Relaxed structures from a DFT study of a 5-layer stack of MoS2 in AbA BcB CaC BcB AbA stacking; sites lettered from the bottom, anions in capitals

They can include metastable forms, forms that only their symmetry keeps from distorting, and reference structures, such as a clean host or a free molecule. Many lattices were held, and may come from another functional.

A free-standing sheet (5 Mo and 10 S atoms), relaxed in r2SCAN+rVV10:
15
Lattice="2.7463 -1.5856 0 2.7463 1.5856 0 0 0 43" pbc="T T F"
S 0 0 7.514
Mo 1.831 0 9.072
S 0 0 10.631
S 1.831 0 13.732
Mo 3.662 0 15.29
S 1.831 0 16.849
S 3.662 0 19.942
Mo 0 0 21.5
S 3.662 0 23.058
S 1.831 0 26.151
Mo 3.662 0 27.71
S 1.831 0 29.268
S 0 0 32.369
Mo 1.831 0 33.928
S 0 0 35.486

A free-standing sheet (5 Mo and 10 S atoms), relaxed in rev-vdW-DF2:
15
Lattice="2.7394 -1.5816 0 2.7394 1.5816 0 0 0 43" pbc="T T F"
S 0 0 7.606
Mo 1.826 0 9.177
S 0 0 10.749
S 1.826 0 13.767
Mo 3.653 0 15.338
S 1.826 0 16.911
S 3.653 0 19.928
Mo 0 0 21.5
S 3.653 0 23.072
S 1.826 0 26.089
Mo 3.653 0 27.662
S 1.826 0 29.233
S 0 0 32.251
Mo 1.826 0 33.823
S 0 0 35.394

A free-standing sheet (5 Mo and 10 S atoms), relaxed in optB86b-vdW:
15
Lattice="2.7376 -1.5805 0 2.7376 1.5805 0 0 0 43" pbc="T T F"
S 0 0 7.572
Mo 1.825 0 9.144
S 0 0 10.716
S 1.825 0 13.75
Mo 3.65 0 15.322
S 1.825 0 16.895
S 3.65 0 19.928
Mo 0 0 21.5
S 3.65 0 23.072
S 1.825 0 26.105
Mo 3.65 0 27.678
S 1.825 0 29.25
S 0 0 32.284
Mo 1.825 0 33.856
S 0 0 35.428

A free-standing sheet (5 Mo and 10 S atoms), relaxed in LDA:
15
Lattice="2.7023 -1.5602 0 2.7023 1.5602 0 0 0 43" pbc="T T F"
S 0 0 7.922
Mo 1.802 0 9.479
S 0 0 11.038
S 1.802 0 13.927
Mo 3.603 0 15.484
S 1.802 0 17.044
S 3.603 0 19.942
Mo 0 0 21.5
S 3.603 0 23.058
S 1.802 0 25.956
Mo 3.603 0 27.516
S 1.802 0 29.073
S 0 0 31.962
Mo 1.802 0 33.521
S 0 0 35.078
